Relaxed crystal structures

NbOsB (Pmma), relaxed in PBE:
{"group": "Pmma", "cell": {"a": 11.068, "b": 3.124, "c": 6.473}, "sites": [["Nb", "2e", 0.25, 0, 0.1456], ["Nb", "4i", 0.0431, 0, 0.7819], ["Os", "4j", 0.1238, 0.5, 0.4296], ["Os", "2f", 0.25, 0.5, 0.7995], ["B", "4j", 0.0838, 0.5, 0.0513], ["B", "2e", 0.25, 0, 0.5486]]}

Ta5Os3B4 (Pmmm), relaxed in PBE:
{"group": "Pmmm", "cell": {"a": 3.417, "b": 3.065, "c": 14.556}, "sites": [["Os", "1a", 0, 0, 0], ["Ta", "2t", 0.5, 0.5, 0.1113], ["B", "2q", 0, 0, 0.1636], ["B", "2r", 0, 0.5, 0.2317], ["Ta", "2s", 0.5, 0, 0.2832], ["Os", "2r", 0, 0.5, 0.3971], ["Ta", "1d", 0.5, 0, 0.5]]}

Ta4Os2B3 (Pmma), relaxed in PBE:
{"group": "Pmma", "cell": {"a": 11.127, "b": 3.17, "c": 6.56}, "sites": [["Ta", "2e", 0.25, 0, 0.1511], ["Ta", "4i", 0.0432, 0, 0.7793], ["Os", "4j", 0.1211, 0.5, 0.4274], ["Ta", "2f", 0.25, 0.5, 0.8005], ["B", "4j", 0.0866, 0.5, 0.0488], ["B", "2e", 0.25, 0, 0.5392]]}

Ta3VOs2B3 (Pmma), relaxed in PBE:
{"group": "Pmma", "cell": {"a": 10.944, "b": 3.136, "c": 6.421}, "sites": [["Ta", "2e", 0.25, 0, 0.1425], ["Ta", "4i", 0.0483, 0, 0.7766], ["Os", "4j", 0.1223, 0.5, 0.4283], ["V", "2f", 0.25, 0.5, 0.8028], ["B", "4j", 0.0877, 0.5, 0.0489], ["B", "2e", 0.25, 0, 0.5554]]}

WOs2B6 (P63/mmc), relaxed in PBE:
{"group": "P6_3/mmc", "cell": {"a": 2.929, "c": 22.423}, "sites": [["W", "2c", "1/3", "2/3", 0.25], ["Os", "4f", "2/3", "1/3", 0.4188], ["B", "4f", "2/3", "1/3", 0.3194], ["B", "4f", "1/3", "2/3", 0.3489], ["B", "4f", "1/3", "2/3", 0.4827]]}

Ta4Os2B3 (Cmcm), relaxed in PBE:
{"group": "Cmcm", "cell": {"a": 3.391, "b": 43.93, "c": 3.095}, "sites": [["Ta", "4c", 0, 0.4718, 0.25], ["Ta", "4c", 0, 0.4, 0.25], ["Ta", "4c", 0, 0.3279, 0.25], ["Ta", "4c", 0, 0.729, 0.25], ["Os", "4c", 0, 0.0663, 0.25], ["Os", "4c", 0, 0.1345, 0.25], ["B", "4c", 0, 0.0115, 0.25], ["B", "4c", 0, 0.1893, 0.25], ["B", "4c", 0, 0.7876, 0.25]]}

OsB (P-6m2), relaxed in PBE:
{"group": "P-6m2", "cell": {"a": 2.895, "c": 2.878}, "sites": [["Os", "1a", 0, 0, 0], ["B", "1d", "1/3", "2/3", 0.5]]}
